Relaxed structures: amorphous SiO2/HfO2 with an oxide layer of 50% Na and 50% V

Each slab has the added oxide between SiO2 below and HfO2 above. Learned potentials melted, quenched and relaxed it. DFT then relaxed only its middle, for up to 12 steps.

A slab (Hf24Na4O108Si24V4), relaxed in r2SCAN:
164
Lattice="10.5 0 0 0 10.5 0 0 0 29" pbc="T T F"
O 1.267 0.123 5.353
O 6.557 0.323 5.547
O 2.345 2.781 5.524
O 0.49 7.967 5.457
O 9.202 10.196 5.593
O 3.813 0.568 5.665
O 9.549 5.747 5.845
Si 0.176 9.542 5.925
Si 2.338 1.19 5.982
O 1.743 5.409 6.01
O 5.148 8.707 5.954
O 7.135 4.186 6.171
O 4.388 4.452 6.238
Si 0.481 6.482 6.243
Si 5.132 10.328 6.21
O 7.004 6.656 6.266
Si 2.765 4.144 6.38
Si 8.097 5.47 6.546
Si 7.849 10.387 6.478
Si 6.256 7.944 6.885
Si 5.749 4.013 7.061
O 7.51 8.94 7.149
O 0.181 9.492 7.539
O 1.971 1.234 7.566
O 5.652 2.505 7.615
O 7.8 0.941 7.739
O 5.297 0.058 7.835
O 0.517 6.892 7.817
O 2.685 3.723 7.95
O 8.501 5.274 8.121
O 5.387 7.601 8.215
Si 6.307 1.23 8.387
O 5.978 4.854 8.452
Si 0.326 8.301 8.607
Si 2.272 2.344 8.695
Si 7.367 5.176 9.282
Na 2.567 5.932 9.406
O 1.711 8.358 9.525
O 3.551 2.067 9.648
O 0.981 2.481 9.677
O 9.626 8.21 9.662
Si 5.755 7.518 9.798
O 6.329 1.544 9.922
O 7.097 6.625 9.913
O 6.21 8.974 10.34
O 7.86 4.146 10.4
O 4.471 6.856 10.552
O 2.455 0.045 10.7
Si 1.939 9.071 11.008
Si 3.249 1.381 11.09
Si 0.779 2.693 11.314
Si 9.775 8.081 11.3
Si 6.159 1.509 11.525
O 0.581 4.253 11.546
O 2.304 6.053 11.737
O 0.487 9.096 11.713
O 10.217 6.615 11.756
Si 6.92 9.22 11.804
O 4.609 1.089 11.89
O 8.393 8.541 11.942
O 7.099 0.306 11.978
O 10.105 1.814 11.992
O 2.239 2.28 11.961
Si 7.529 4.163 12.025
O 3.066 8.451 11.987
Si 3.693 6.902 12.054
O 6.421 2.949 12.157
Si 0.843 5.609 12.404
O 7.006 5.588 12.419
O 8.792 3.773 12.947
O 6.022 8.529 12.895
O 4.486 6.419 13.293
Si 9.336 2.302 13.407
Na 3.938 10 13.643
Hf 6.838 6.894 13.941
O 8.134 1.489 14.026
O 0.826 5.523 13.991
O 0.042 2.409 14.496
O 8.732 6.73 14.64
Na 3.756 5.105 15.061
O 5.534 0.341 15.156
O 6.097 5.584 15.195
O 4.096 8.502 15.342
O 6.807 8.351 15.423
O 1.941 0.517 15.729
Hf 7.024 1.631 15.773
V 1.205 2.008 15.767
O 2.312 3.252 15.772
Hf 10.223 5.96 15.762
Na 9.125 8.869 15.809
V 5.436 9.234 15.885
O 7.974 3.569 15.988
O 5.452 3.285 16.138
V 6.583 4.467 16.386
O 0.7 7.467 16.392
O 8.242 0.319 16.502
O 0.795 5.025 17.415
O 8.877 5.905 17.433
O 0.696 2.021 17.466
O 3.411 5.353 17.548
O 5.521 9.237 17.641
O 6.348 1.508 17.764
O 3.423 1.897 17.804
O 6.395 5.446 17.865
O 8.08 8.39 17.932
Hf 2.347 3.647 18.016
Hf 2.091 6.947 17.974
O 2.776 8.851 17.954
Hf 2.272 0.263 18.13
Hf 7.442 10.329 18.308
V 7.737 6.856 18.52
O 8.994 3.542 19.117
Hf 10.083 5.173 19.206
Hf 4.987 1.919 19.281
Hf 4.88 5.295 19.309
O 8.848 0.445 19.399
Hf 10.069 1.919 19.379
O 3.676 7.002 19.442
Hf 4.529 8.835 19.399
O 3.675 0.157 19.546
O 3.684 3.672 19.492
O 0.993 6.753 19.539
O 1.05 0.411 19.611
O 6.214 7.162 19.619
O 1.042 3.612 19.665
O 6.11 -0.001 19.828
O 6.11 3.578 19.776
O 8.72 6.66 19.817
O 5.043 1.833 21.407
O 10.297 1.827 21.402
O 5.041 5.326 21.392
O 10.289 5.331 21.405
O 5.044 8.822 21.4
O 10.29 8.821 21.407
O 2.321 1.825 21.601
O 7.57 1.829 21.595
O 2.315 5.326 21.594
O 7.568 5.329 21.604
O 2.318 8.825 21.595
O 7.569 8.83 21.608
Hf 1.206 0.075 21.887
Hf 6.457 0.079 21.891
Hf 1.205 3.576 21.885
Hf 6.454 3.579 21.886
Hf 1.2 7.076 21.889
Hf 6.456 7.078 21.886
Hf 3.789 1.826 22.99
Hf 9.041 1.828 22.984
Hf 3.791 5.325 22.977
Hf 9.039 5.328 22.993
Hf 3.789 8.823 22.983
Hf 9.041 8.827 22.994
O 2.643 0.074 23.414
O 5.083 0.075 23.358
O 7.894 0.085 23.419
O 10.334 0.078 23.357
O 2.643 3.577 23.411
O 5.083 3.583 23.358
O 7.892 3.576 23.414
O 10.334 3.579 23.357
O 2.642 7.076 23.41
O 5.082 7.072 23.353
O 7.891 7.079 23.419
O 10.333 7.078 23.367

A slab (Hf24Na4O108Si24V4), relaxed in r2SCAN:
164
Lattice="10.5 0 0 0 10.5 0 0 0 29" pbc="T T F"
O 7.506 3.908 5.098
O 5.923 6.235 5.287
O 10.264 2.8 5.375
Si 8.931 3.667 5.884
O 4.933 3.802 5.931
Si 6.281 4.722 5.859
O 3.517 6.931 5.916
O 5.306 8.948 5.929
O 1.143 0.468 6.005
O 2.437 2.69 6.011
O 4.754 1.205 6.223
O 9.44 5.187 6.194
Si 5.055 7.336 6.153
Si 0.943 2.064 6.29
O 1.452 8.335 6.411
Si 3.985 2.627 6.56
O 1.377 5.684 6.736
Si 2.263 7.018 6.919
Si 4.836 10.209 6.888
Si 1.723 9.815 6.99
O 8.547 2.899 7.267
O 6.855 5.044 7.348
O 3.308 9.922 7.315
Si 10.419 5.594 7.415
O 5.298 7.05 7.74
O 0.447 2.175 7.86
O 3.798 2.827 8.164
O 10.167 6.987 8.191
O 5.816 10.239 8.194
Si 6.586 6.3 8.332
Si 9.658 3 8.445
O 7.691 7.498 8.397
O 1.031 9.946 8.412
O 2.628 7.058 8.5
O 10.247 4.505 8.597
Si 9.052 7.507 9.303
O 9.053 2.35 9.748
O 6.579 5.462 9.674
O 4.047 9.02 9.709
Si 5.119 10.239 9.725
Si 3.787 2.664 9.789
Si 3.094 7.738 9.889
O 9.656 8.889 9.873
Si 0.663 9.513 9.922
O 4.537 1.232 10.032
O 2.279 2.496 10.397
O 4.451 3.959 10.546
O 1.689 8.349 10.494
O 8.627 6.659 10.661
O 0.677 0.385 10.768
O 3.795 6.595 10.832
Si 7.472 5.543 11.02
O 5.973 9.891 11.074
Si 9.021 2.784 11.289
Si 1.305 1.717 11.437
O 8.364 4.252 11.417
Si 4.584 5.289 11.541
O 0.062 2.752 11.84
O 8.105 1.693 12.017
O 6.161 5.685 11.98
Si 5.444 9.89 12.633
O 2.058 1.339 12.808
O 3.834 9.964 12.802
O 3.867 5.004 12.93
Na 1.79 7.205 12.98
O 1.236 9.258 13.193
O 6.03 0.738 13.348
Si 7.25 1.776 13.379
O 6.005 8.578 13.407
Si 2.339 10.318 13.426
O 6.627 3.246 13.582
Na 0.256 4.297 14.029
O 8.618 5.272 14.296
O 8.295 1.462 14.583
O 1.816 5.668 14.643
V 7.222 4.489 14.751
Hf 3.64 5.356 14.898
O 5.996 5.53 15.047
O 2.428 0.088 15.089
V 5.557 8.346 15.153
O 4.168 7.321 15.275
Na 4.497 1.522 15.426
Na 9.207 7.321 15.398
O 5.037 9.806 15.558
O 10.45 0.672 15.815
V 9.292 1.938 15.974
O 10.349 3.246 16.057
O 7.592 3.463 16.131
O 3.794 3.717 16.075
Si 1.21 10.129 16.063
O 7 8.141 16.167
O 0.537 8.661 16.166
O 8.765 1.78 17.602
O 1.595 10.277 17.671
O 5.499 2.075 17.819
O 9.073 7.279 17.843
O 2.062 2.31 17.904
O 1.988 4.885 17.936
Hf 3.833 3.398 18.043
O 5.618 4.621 17.993
O 8.962 9.759 18.039
O 5.23 7.318 18.059
Hf 7.202 3.351 18.176
Hf 0.453 3.546 18.162
O 9.055 4.436 18.151
O 2.446 7.817 18.186
Hf 7.265 8.52 18.163
Hf 0.171 8.599 18.206
O 5.398 9.66 18.241
V 3.977 8.362 18.78
Hf 5.506 0.773 19.447
Hf 1.941 0.872 19.401
Hf 9.055 5.963 19.444
Hf 8.968 0.672 19.498
O 0.149 1.951 19.492
Hf 5.589 5.896 19.522
Hf 2.076 6.072 19.53
O 3.76 1.833 19.647
O 7.296 1.89 19.641
O 0.335 7.13 19.614
O 7.284 7.101 19.605
O 7.26 4.607 19.941
O 0.395 4.658 19.936
O 3.777 4.663 19.851
O 3.602 9.795 19.881
O 0.301 9.89 19.907
O 7.292 9.86 19.942
O 3.899 7.221 20.102
O 2.032 0.515 21.606
O 5.532 0.519 21.606
O 9.033 0.514 21.607
O 2.03 5.762 21.59
O 5.528 5.766 21.589
O 9.034 5.763 21.593
O 2.031 3.233 21.791
O 5.533 3.237 21.793
O 9.036 3.233 21.789
O 2.031 8.488 21.797
O 5.533 8.491 21.801
O 9.031 8.487 21.797
Hf 0.284 4.35 22.072
Hf 3.781 4.349 22.071
Hf 7.285 4.349 22.07
Hf 0.282 9.602 22.089
Hf 3.782 9.601 22.088
Hf 7.283 9.603 22.09
Hf 2.032 1.765 23.188
Hf 5.534 1.767 23.188
Hf 9.034 1.767 23.188
Hf 2.031 7.008 23.179
Hf 5.531 7.009 23.179
Hf 9.031 7.011 23.18
O 0.285 5.713 23.549
O 3.78 5.712 23.547
O 7.28 5.715 23.543
O 0.285 0.468 23.565
O 3.783 0.467 23.564
O 7.283 0.47 23.565
O 0.282 2.912 23.607
O 3.781 2.91 23.604
O 7.285 2.912 23.603
O 0.28 8.155 23.61
O 3.78 8.153 23.608
O 7.282 8.155 23.612

A slab (Hf24Na4O108Si24V4), relaxed in r2SCAN:
164
Lattice="10.5 0 0 0 10.5 0 0 0 29" pbc="T T F"
O 0.204 5.249 5.364
O 2.096 7.242 5.497
O 9.776 2.42 5.619
O 10 7.893 5.719
O 7.37 8.236 5.702
O 7.091 1.838 5.764
O 4.869 7.239 5.833
O 8.949 10.359 5.828
Si 0.604 6.722 5.984
Si 10.411 3.842 6.201
Si 8.625 1.405 6.25
Si 3.409 7.758 6.342
Si 8.78 8.806 6.301
O 4.255 3.054 6.369
O 3.461 9.398 6.366
Si 6.324 7.329 6.555
Si 5.748 2.313 6.652
O 7.015 5.874 6.744
O 1.421 3.504 6.784
O 9.135 4.276 7.113
O 5.224 0.851 7.173
Si 2.862 2.906 7.29
Si 3.783 0.12 7.397
O 2.651 1.291 7.36
O 6.499 3.457 7.524
Si 7.624 4.631 7.568
O 0.657 6.54 7.602
O 3.221 7.095 7.82
O 8.755 1.414 7.893
O 8.639 8.682 7.949
O 6.136 8.044 8.018
Si 1.826 6.92 8.643
O 3.176 3.6 8.749
Si 7.291 8.768 8.908
O 3.758 9.966 8.858
O 7.843 4.937 9.131
O 7.026 10.352 9.156
Si 8.031 1.129 9.309
O 1.704 8.346 9.421
O 1.76 5.664 9.705
O 7.344 2.456 9.952
Si 2.689 9.538 9.971
Si 2.424 4.184 10.06
O 1.844 0.344 10.348
O 7.617 7.984 10.303
O 9.16 0.722 10.358
Si 7.506 4.015 10.413
O 1.381 3.034 10.562
O 3.587 4.558 11.085
O 6.188 4.46 11.195
O 3.516 8.905 11.204
Si 1.678 1.598 11.403
O 8.798 4.229 11.414
O 5.013 6.739 11.612
Si 9.36 0.435 11.925
Si 4.868 5.129 11.859
Si 7.569 8.491 11.863
O 6.085 9.168 11.943
Si 4.723 8.264 12.067
O 8.949 9.354 12.1
O 0.299 1.073 12.215
O 2.831 1.868 12.416
Na 0.47 7.002 12.574
O 8.307 1.101 12.997
Si 8.895 4.273 13.024
O 7.59 7.398 13.076
O 4.703 4.736 13.416
O 9.376 5.709 13.53
Na 4.58 2.181 13.572
O 7.519 3.601 13.613
O 4.259 8.219 13.615
O 1.984 10.042 13.643
O 9.839 3.117 13.742
O 1.914 4.98 13.669
Si 8.429 2.309 14.06
Na 1.491 2.003 14.257
Si 8.474 6.859 14.384
V 2.795 8.89 14.445
V 3.233 4.708 14.577
O 5.72 0.65 14.709
O 1.596 7.603 14.72
O 9.583 7.957 14.745
O 3.125 3.177 15.301
O 8.179 1.898 15.584
O 7.714 6.189 15.598
Na 5.422 7.312 15.626
V 6.929 0.515 15.756
O 3.471 5.938 15.771
O 3.481 9.546 15.832
O 7.618 9.508 15.765
V 0.402 7.91 16.035
O 0.86 9.386 16.576
O 1.109 6.849 17.259
O 9.33 7.751 17.372
O 6.701 0.785 17.477
O 9.37 4.261 17.528
O 4.122 0.919 17.619
O 1.642 4.2 17.65
O 4.182 4.194 17.648
O 6.893 4.209 17.611
O 9.204 0.711 17.723
O 1.613 0.962 17.681
O 6.701 7.74 17.704
Hf 2.977 5.857 17.82
Hf 8.059 5.958 17.777
O 3.71 7.811 17.797
Hf 2.956 9.779 17.825
Hf 8.276 2.59 17.938
Hf 2.941 2.585 18.008
Hf 8.151 9.413 17.956
Hf 0.231 0.726 19.114
Hf 0.274 4.3 19.1
Hf 5.554 4.262 19.139
Hf 5.453 0.826 19.197
Hf 0.233 7.646 19.159
Hf 5.337 7.765 19.174
O 9.556 6.04 19.292
O 9.674 2.545 19.364
O 4.386 5.973 19.366
O 1.628 9.401 19.419
O 9.617 9.372 19.354
O 4.36 9.617 19.368
O 4.38 2.537 19.518
O 6.962 2.453 19.537
O 6.912 5.971 19.543
O 1.675 2.542 19.626
O 1.666 6.046 19.566
O 6.905 9.615 19.554
O 0.53 0.758 21.245
O 5.779 0.757 21.246
O 0.529 4.257 21.242
O 5.779 4.258 21.248
O 0.528 7.763 21.244
O 5.779 7.756 21.244
O 3.058 0.762 21.439
O 8.308 0.755 21.445
O 3.057 4.261 21.441
O 8.306 4.254 21.441
O 3.056 7.763 21.437
O 8.307 7.758 21.443
Hf 1.943 2.511 21.728
Hf 7.192 2.504 21.731
Hf 1.943 6.012 21.725
Hf 7.193 6.006 21.73
Hf 1.94 9.512 21.726
Hf 7.192 9.507 21.731
Hf 4.526 0.758 22.831
Hf 9.78 0.756 22.833
Hf 4.529 4.259 22.832
Hf 9.78 4.256 22.828
Hf 4.526 7.76 22.828
Hf 9.779 7.759 22.831
O 0.574 2.51 23.201
O 5.823 2.507 23.205
O 0.575 6.011 23.198
O 5.825 6.011 23.204
O 0.571 9.512 23.2
O 5.817 9.507 23.198
O 3.381 2.511 23.257
O 8.633 2.507 23.258
O 3.383 6.012 23.252
O 8.635 6.006 23.253
O 3.376 9.511 23.256
O 8.628 9.508 23.264

A slab (Hf24Na4O108Si24V4), relaxed in r2SCAN:
164
Lattice="10.5 0 0 0 10.5 0 0 0 29" pbc="T T F"
O 7.592 0.254 5.298
O 5.003 0.852 5.288
O 8.409 8.034 5.303
O 10.147 10.115 5.524
O 2.281 0.068 5.574
O 4.732 4.597 5.738
O 7.334 5.437 5.675
O 6.743 2.852 5.844
Si 8.635 9.6 5.825
Si 6.46 1.243 5.958
O 3.147 2.494 6.041
O 2.041 4.934 6.012
Si 3.574 0.929 6.087
O 9.927 5.965 6.108
Si 8.407 6.592 6.134
Si 6.264 4.363 6.293
Si 3.355 4.049 6.426
Si 0.918 10.482 6.473
Si 0.693 5.272 6.879
O 0.814 1.424 7.195
O 8.428 9.501 7.435
O 0.218 3.897 7.544
O 3.861 0.274 7.562
O 6.341 0.931 7.551
O 7.872 6.981 7.626
O 5.873 8.886 7.742
O 0.94 9.397 7.676
O 6.105 4.55 7.925
O 3.555 4.084 8.052
O 1.153 6.205 8.107
Si 7.405 8.448 8.13
Si 5.293 10.36 8.203
Si 0.314 2.493 8.285
O 9.287 2.164 8.678
Si 4.897 4.13 8.966
O 2.669 8.133 9.226
Si 1.392 9.188 9.208
Si 1.583 6.9 9.449
O 1.19 2.42 9.687
O 7.705 8.73 9.713
O 5.134 2.783 9.791
O 0.37 8.014 9.764
O 5.005 10.331 9.771
O 4.742 5.306 10.031
Si 8.848 2.234 10.246
O 1.428 10.407 10.248
O 9.116 3.786 10.597
O 1.897 5.799 10.569
O 7.343 1.799 10.651
O 5.725 7.603 10.77
Si 0.974 1.343 10.948
O 7.254 5.548 10.886
O 9.833 1.242 11.089
Si 5.897 2.324 11.141
Si 5.7 6.042 11.076
Si 7.071 8.439 11.207
Si 8.732 5.102 11.437
Si 4.907 10.216 11.383
O 10.025 6.05 11.525
Na 9.973 8.831 11.664
O 4.886 1.282 11.86
O 3.681 9.333 11.944
O 6.352 9.732 11.911
Si 1.111 6.032 11.994
O 6.058 3.525 12.218
O 1.456 7.646 12.245
O 8.079 7.817 12.229
O 1.62 1.58 12.382
O 4.95 5.88 12.508
Na 2.958 3.361 12.932
Si 2.659 8.518 12.922
O 8.468 4.614 12.958
O 1.491 5.09 13.176
Si 7.012 4.095 13.405
O 3.446 7.426 13.845
O 1.864 9.572 13.821
V 4.889 6.397 14.234
O 7.337 2.739 14.292
O 6.462 5.277 14.344
Na 8.453 7.007 14.272
Hf 1.566 0.793 14.656
O 7.875 9.486 14.703
O 5.593 7.898 15.023
Na 1.837 6.233 15.129
O 10.305 1.474 15.194
O 3.234 1.625 15.208
O 4.12 5.331 15.222
V 6.422 9.484 15.327
O 5.719 0.563 15.41
V 7.553 3.251 15.929
O 10.202 8.202 15.859
O 8.582 4.547 16.018
O 1.383 0.09 16.702
O 6.012 3.39 16.748
Hf 4.415 1.326 16.829
O 8.265 2.216 17.089
O 0.803 6.152 17.114
O 6.559 9.213 17.065
Hf 10.178 1.151 17.15
O 0.438 3.098 17.337
O 3.824 9.929 17.305
O 3.438 3.109 17.396
O 5.929 6.442 17.36
O 3.416 6.579 17.368
V 9.832 8.192 17.416
O 8.794 6.694 17.466
O 9.095 9.876 17.515
Hf 4.582 4.836 17.605
Hf 9.984 4.834 17.687
Hf 4.749 8.138 17.741
O 6.006 1.17 18.371
O 0.792 8.367 18.474
Hf 2.15 10.11 18.645
Hf 1.925 2.966 18.823
Hf 1.952 6.503 18.771
Hf 7.416 9.949 18.825
O 0.793 1.17 18.933
Hf 7.078 2.794 18.875
Hf 7.266 6.498 18.855
O 5.983 4.547 19.052
O 8.514 4.643 19.146
O 3.3 1.25 19.182
O 0.794 4.769 19.235
O 3.296 4.827 19.24
O 8.431 1.223 19.345
O 6.01 8.235 19.251
O 8.529 8.229 19.321
O 3.246 8.271 19.251
O 2.131 2.974 20.917
O 7.38 2.977 20.928
O 2.128 6.478 20.921
O 7.375 6.479 20.933
O 2.127 9.969 20.917
O 7.374 9.973 20.93
O 4.66 2.973 21.118
O 9.907 2.975 21.122
O 4.658 6.473 21.115
O 9.904 6.475 21.121
O 4.656 9.97 21.123
O 9.903 9.97 21.126
Hf 3.546 1.221 21.4
Hf 8.795 1.222 21.411
Hf 3.544 4.722 21.399
Hf 8.792 4.723 21.414
Hf 3.541 8.221 21.402
Hf 8.788 8.223 21.416
Hf 0.884 2.971 22.505
Hf 6.129 2.971 22.511
Hf 0.879 6.471 22.507
Hf 6.124 6.472 22.515
Hf 0.883 9.969 22.506
Hf 6.128 9.97 22.515
O 2.178 1.219 22.87
O 4.982 1.223 22.934
O 7.425 1.224 22.883
O 10.237 1.223 22.934
O 2.178 4.718 22.874
O 4.981 4.725 22.931
O 7.424 4.72 22.889
O 10.237 4.725 22.936
O 2.178 8.224 22.881
O 4.981 8.219 22.934
O 7.424 8.227 22.894
O 10.235 8.219 22.938

A slab (Hf24Na4O108Si24V4), relaxed in r2SCAN:
164
Lattice="10.5 0 0 0 10.5 0 0 0 29" pbc="T T F"
O 1.678 7.81 5.189
O 2.26 10.498 5.421
O 1.025 2.388 5.631
O 1.518 5.007 5.686
O 9.948 6.637 5.654
O 4.038 8.484 5.841
Si 2.509 8.99 5.947
O 7.526 5.428 5.96
Si 1.042 6.544 5.97
Si 2.102 1.363 6.297
O 3.497 2.172 6.287
O 5.216 6.1 6.321
O 5.687 0.768 6.447
O 5.747 3.474 6.361
Si 0.705 3.779 6.406
O 9.637 4.157 6.38
Si 9.001 5.64 6.508
Si 6.244 4.941 6.807
Si 4.938 7.596 6.849
Si 4.978 2.168 6.901
O 6.199 8.6 7.121
O 2.074 9.091 7.499
O 1.365 6.654 7.569
Si 6.011 10.142 7.588
O 1.629 1.094 7.845
O 0.963 3.523 8.008
O 8.922 6.267 8
O 4.189 7.248 8.217
O 7.383 0.137 8.256
O 9.574 1.588 8.305
O 6.573 4.87 8.414
O 4.911 2.234 8.544
Si 1.471 7.997 8.495
Si 0.591 2.062 8.648
O 4.709 10.22 8.614
O 10.448 8.305 8.922
Si 8.236 1.189 9.124
Si 6.034 3.37 9.197
O 7.413 2.556 9.35
Si 9.307 7.158 9.316
Si 3.857 7.319 9.794
O 2.262 7.613 9.838
O 1.052 2.067 10.213
O 8.263 8.114 10.19
Si 4.456 10.131 10.205
O 2.923 0.136 10.391
O 9.55 5.934 10.386
O 8.675 0.574 10.536
O 4.348 5.989 10.486
O 4.527 8.559 10.541
O 5.378 3.692 10.618
O 5.578 0.27 11.221
Si 1.791 0.964 11.159
O 6.936 5.628 11.218
Si 5.389 5.133 11.374
Si 8.51 5.625 11.614
O 0.538 0.08 11.703
Si 8.066 8.287 11.812
Si 9.471 0.459 11.925
O 6.52 8.517 12.173
O 8.915 4.234 12.289
O 2.534 1.552 12.482
O 8.911 9.531 12.55
O 8.652 6.964 12.554
Si 5.826 9.922 12.656
O 9.255 1.806 12.789
O 4.854 5.1 12.87
O 6.77 2.654 13.125
O 2.421 6.524 13.083
O 4.258 9.89 13.158
Si 8.333 3.091 13.33
Na 1.143 3.496 13.511
Si 3.261 0.602 13.646
Na 1.166 8.263 13.788
O 6.74 10.332 13.916
V 3.54 5.747 13.991
O 4.192 1.64 14.465
O 2.114 10.335 14.453
V 5.761 2.515 14.624
O 8.441 3.709 14.793
O 2.733 4.52 14.795
O 9.874 0.63 15.023
Hf 8.553 9.779 15.057
O 5.604 4.068 15.231
O 4.081 6.819 15.223
O 9.887 8.34 15.31
O 1.46 2.574 15.616
O 6.55 1.749 15.802
Na 5.14 10.066 15.871
Hf 1.12 0.671 16.043
O 0.568 5.387 16.084
O 8.2 6.393 16.229
Hf 7.308 4.673 16.338
V 1.537 4.094 16.578
O 7.713 9.805 16.82
Hf 9.94 7.001 16.866
O 3.01 0.099 17.099
Hf 3.958 6.76 17.279
O 5.231 8.265 17.325
O 0.175 10.453 17.528
O 2.895 4.661 17.594
O 5.725 5.415 17.646
O 2.115 7.548 17.638
O 8.092 3.603 17.691
Na 7.337 1.557 17.931
O 0.752 3.355 17.901
O 5.535 0.282 18.282
O 9.674 5.651 18.423
O 9.312 8.245 18.425
Hf 6.791 8.979 18.393
V 3.845 0.355 18.56
O 3.234 1.872 19.105
O 9.296 1.699 19.203
Hf 9.718 10.267 19.216
Hf 9.408 3.634 19.267
O 4.07 6.893 19.379
O 7.108 7.254 19.437
Hf 2.505 3.657 19.492
Hf 5.807 5.715 19.607
Hf 2.186 8.002 19.639
O 3.631 9.675 19.775
Hf 9.188 6.8 19.947
O 7.77 9.907 19.915
O 4.229 4.423 20.1
O 7.803 4.833 20.113
O 0.859 9.66 20.091
O 0.702 4.216 20.161
O 0.666 6.951 20.158
O 2.43 3.114 21.727
O 5.933 3.115 21.728
O 9.433 3.116 21.73
O 2.432 8.365 21.715
O 5.93 8.367 21.716
O 9.433 8.37 21.714
O 2.431 0.391 21.91
O 5.932 0.391 21.914
O 9.432 0.396 21.912
O 2.432 5.638 21.921
O 5.933 5.639 21.92
O 9.433 5.641 21.91
Hf 0.681 4.524 22.211
Hf 4.182 4.525 22.212
Hf 7.683 4.524 22.212
Hf 0.681 9.776 22.198
Hf 4.181 9.775 22.196
Hf 7.682 9.778 22.197
Hf 2.432 1.857 23.306
Hf 5.932 1.857 23.308
Hf 9.432 1.857 23.31
Hf 2.432 7.113 23.303
Hf 5.933 7.114 23.302
Hf 9.433 7.112 23.297
O 0.682 0.707 23.728
O 4.18 0.708 23.726
O 7.682 0.708 23.73
O 7.681 3.15 23.684
O 0.683 3.15 23.683
O 4.181 3.15 23.681
O 0.677 5.963 23.732
O 4.183 5.963 23.735
O 7.686 5.964 23.732
O 0.681 8.403 23.668
O 4.18 8.404 23.669
O 7.678 8.403 23.666

A slab (Hf24Na4O108Si24V4), relaxed in r2SCAN:
164
Lattice="10.5 0 0 0 10.5 0 0 0 29" pbc="T T F"
O 5.72 2.302 5.224
O 0.426 2.668 5.159
O 3.056 2.138 5.282
O 8.345 2.953 5.312
O 6.562 4.777 5.79
Si 6.883 3.196 5.92
Si 9.728 3.36 6.02
Si 4.426 1.811 6.072
Si 1.737 2.535 6.115
O 10.031 4.957 6.145
O 4.343 6.039 6.114
O 3.531 8.483 6.193
O 1.696 6.511 6.293
O 4.562 0.267 6.449
Si 3.181 6.99 6.694
Si 5.746 5.693 6.839
O 1.871 3.975 6.884
Si 0.891 5.282 6.985
O 1.403 1.349 7.191
O 6.633 6.939 7.327
Si 4.098 9.515 7.315
O 4.299 2.592 7.495
O 6.863 2.815 7.514
O 9.836 2.84 7.574
O 9.449 0.381 8.049
Si 0.095 1.511 8.147
O 5.412 4.876 8.2
O 5.341 8.984 8.205
Si 5.512 3.273 8.314
O 3.284 7.019 8.329
O 7.892 8.933 8.376
O 0.522 5.616 8.523
Si 6.588 8.017 8.531
O 2.936 9.624 8.467
O 0.858 8.047 9.093
Si 8.345 10.294 9.058
O 6.996 0.666 9.22
Si 2.495 8.201 9.188
O 0.642 1.723 9.62
O 8.852 6.421 9.614
Si 10.485 6.719 9.595
O 5.642 2.791 9.844
O 6.573 7.494 10.051
Si 6.266 1.424 10.439
O 8.978 10.216 10.584
Si 7.651 6.493 10.75
O 3.007 8.03 10.702
O 5.007 0.547 10.963
Si 1.136 1.719 11.126
O 6.717 5.221 11.199
O 0.313 6.791 11.177
O 2.163 0.456 11.415
O 7.471 1.664 11.538
O 1.961 3.044 11.483
Si 8.819 0.769 11.822
O 4.239 4.293 11.892
Si 3.746 0.418 11.974
O 10.232 1.617 11.98
O 8.393 6.933 12.125
Si 5.45 5.328 12.246
O 4.951 6.877 12.175
Si 3.642 7.831 12.199
Si 3.15 3.305 12.583
Si 9.937 6.635 12.581
O 3.851 9.431 12.622
O 3.801 1.795 12.874
Na 1.224 9.234 12.962
O 10.438 5.215 13.132
O 2.597 7.151 13.201
O 8.72 0.081 13.26
O 5.922 4.879 13.729
O 10.439 7.628 13.764
O 2.471 3.946 13.885
Na 9.614 3.329 14.013
Hf 1.487 5.936 14.416
O 6.49 0.626 14.532
Si 8.007 0.162 14.732
O 5.944 8.166 14.927
O 1.081 9.742 15.153
O 3.792 9.975 15.341
O 7.975 4.152 15.391
V 6.354 4.508 15.406
O 8.511 6.729 15.42
O 8.242 9.218 15.392
O 3.182 1.767 15.622
O 0.333 4.46 15.613
O 8.75 1.244 15.709
V 2.338 0.089 15.918
Hf 5.104 1.066 15.85
O 5.507 3.132 16.014
Hf 2.08 3.447 16.034
O 2.781 5.31 15.996
O 1.213 7.151 16.005
V 7.014 7.65 15.975
Hf 10.021 8.281 15.983
O 0.801 1.648 16.115
O 6.133 5.961 16.283
Hf 9.256 5.26 16.899
V 9.943 1.427 17.091
O 9.98 10.006 17.33
O 5.452 0.168 17.51
O 9.63 3.053 17.59
O 9.504 7.197 17.558
O 6.924 8.389 17.586
O 2.464 10.309 17.597
Hf 2.024 6.309 17.772
O 2.278 3.292 17.973
O 7.72 4.76 18.062
O 0.421 5.191 18.266
O 3.776 5.702 18.503
O 7.678 1.441 18.727
Na 5.987 6.334 18.692
O 1.376 7.961 18.672
O 0.301 1.34 18.827
Hf 7.369 9.99 18.869
Hf 4.044 0.133 19.145
O 4.304 1.988 19.085
Hf 0.575 9.738 19.13
Hf 0.524 3.353 19.347
Hf 7.526 3.334 19.436
Hf 3.842 3.893 19.418
Na 10.031 6.848 19.861
O 9.137 9.585 19.868
O 5.795 4.271 19.959
O 5.738 9.836 19.959
O 9.266 4.091 20.07
O 2.065 4.376 20.144
O 2.301 10.163 20.064
O 0.462 3.087 21.666
O 3.964 3.087 21.662
O 7.471 3.085 21.666
O 0.461 8.339 21.655
O 3.963 8.339 21.656
O 7.467 8.334 21.658
O 0.461 0.365 21.849
O 7.465 0.362 21.847
O 3.966 0.365 21.852
O 0.46 5.613 21.858
O 3.961 5.612 21.859
O 7.464 5.611 21.858
Hf 2.209 4.498 22.148
Hf 5.712 4.5 22.149
Hf 5.713 9.748 22.139
Hf 9.213 9.745 22.135
Hf 2.211 9.751 22.136
Hf 9.212 4.494 22.152
Hf 0.461 1.83 23.245
Hf 3.964 1.834 23.244
Hf 7.465 1.827 23.245
Hf 0.46 7.086 23.241
Hf 3.96 7.087 23.242
Hf 7.463 7.084 23.244
O 2.214 3.125 23.619
O 5.712 3.126 23.619
O 9.213 3.122 23.627
O 2.209 8.379 23.608
O 5.708 8.38 23.614
O 9.212 8.377 23.614
O 2.212 0.684 23.664
O 5.717 0.683 23.668
O 9.211 0.679 23.665
O 2.209 5.937 23.672
O 5.712 5.939 23.671
O 9.21 5.935 23.675
